Relaxed structures: P63/mmc Ti2AlC(0001) on Fm-3m K2Pt(111)

3 cells of Ti2AlC(0001) on 1 of K2Pt(111), with [01-10] along [10-1]; the film is strained by +0.3% and +0.3% in the plane and −0.1% along its normal. The learned potential PET-MAD placed the film on the substrate, for up to three pairs of terminations. DFT then relaxed up to 6 Å on each side of the interface, with the rest of the substrate held and the rest of the film rigid, and the same atoms of each slab alone.

The interface (6 Al, 6 C, 12 K, 6 Pt and 12 Ti atoms), relaxed in r2SCAN+rVV10:
42
Lattice="5.2999 0 0 -2.65 4.5899 0 0 0 51.84" pbc="T T F"
K 0.008 0.014 6.75
Pt 2.655 1.543 7.908
K 0.01 3.073 8.987
K 2.65 1.532 11.14
Pt 0 3.06 12.208
K 0 0 13.29
K 0 3.06 15.454
Pt 0 0 16.536
K 2.65 1.53 17.617
K 0 0 19.781
Pt 2.65 1.53 20.863
K 0 3.06 21.945
K 2.65 1.53 24.109
Pt 0 3.06 25.19
K 2.646 4.578 26.011
K -0.046 2.972 28.298
K 2.553 1.271 30.986
Pt -1.917 3.479 33.481
Al -0.575 1.137 33.98
Al 0.682 3.47 33.953
Al 2.075 1.227 34.133
Ti -1.952 3.424 36.201
Ti 3.361 0.372 36.391
Ti 0.699 1.91 36.392
C 1.578 0.358 37.473
C -1.072 1.914 37.485
C 1.601 3.432 37.485
Ti -0.17 0.361 38.623
Ti 2.476 1.914 38.624
Ti -0.196 3.436 38.622
Al 3.354 0.374 40.892
Al 0.704 1.904 40.892
Al -1.946 3.434 40.892
Ti -0.18 0.372 43.149
Ti 2.47 1.903 43.149
Ti -0.18 3.432 43.149
C 1.586 0.372 44.295
C -1.064 1.902 44.295
C 1.586 3.432 44.295
Ti 3.351 0.371 45.442
Ti 0.701 1.901 45.442
Ti -1.949 3.431 45.442

The slab of Fm-3m K2Pt(111) alone (12 K and 6 Pt atoms), relaxed in r2SCAN+rVV10:
18
Lattice="5.2999 0 0 -2.65 4.5899 0 0 0 38.4" pbc="T T F"
K 0.008 0.014 7.256
Pt 2.655 1.543 8.414
K 0.01 3.073 9.493
K 2.65 1.532 11.646
Pt 0 3.06 12.714
K 0 0 13.796
K 0 3.06 15.959
Pt 0 0 17.041
K 2.65 1.53 18.123
K 0 0 20.287
Pt 2.65 1.53 21.369
K 0 3.06 22.451
K 2.65 1.53 24.614
Pt 0 3.06 25.696
K -2.649 4.588 26.779
K 0 3.054 28.91
Pt 2.649 4.581 30.034
K 2.65 1.522 31.103

The strained slab of P63/mmc Ti2AlC(0001) alone (6 Al, 6 C and 12 Ti atoms), relaxed in r2SCAN+rVV10:
24
Lattice="5.2999 0 0 -2.65 4.5899 0 0 0 25.6" pbc="T T F"
Al 5.194 0.067 7.132
Al 2.544 1.597 7.132
Al -0.106 3.127 7.132
Ti 3.425 0.063 9.354
Ti 0.775 1.593 9.354
Ti 3.425 3.123 9.354
C 1.658 0.064 10.514
C 4.308 1.593 10.514
C 1.658 3.123 10.514
Ti 5.193 0.065 11.648
Ti 2.543 1.595 11.648
Ti -0.107 3.125 11.648
Al 3.425 0.065 13.917
Al 0.775 1.595 13.917
Al 3.425 3.125 13.917
Ti 5.191 0.064 16.174
Ti 2.541 1.594 16.174
Ti -0.109 3.124 16.174
C 1.657 0.064 17.319
C 4.307 1.593 17.319
C 1.657 3.123 17.319
Ti 3.423 0.063 18.467
Ti 0.773 1.593 18.467
Ti 3.423 3.123 18.467
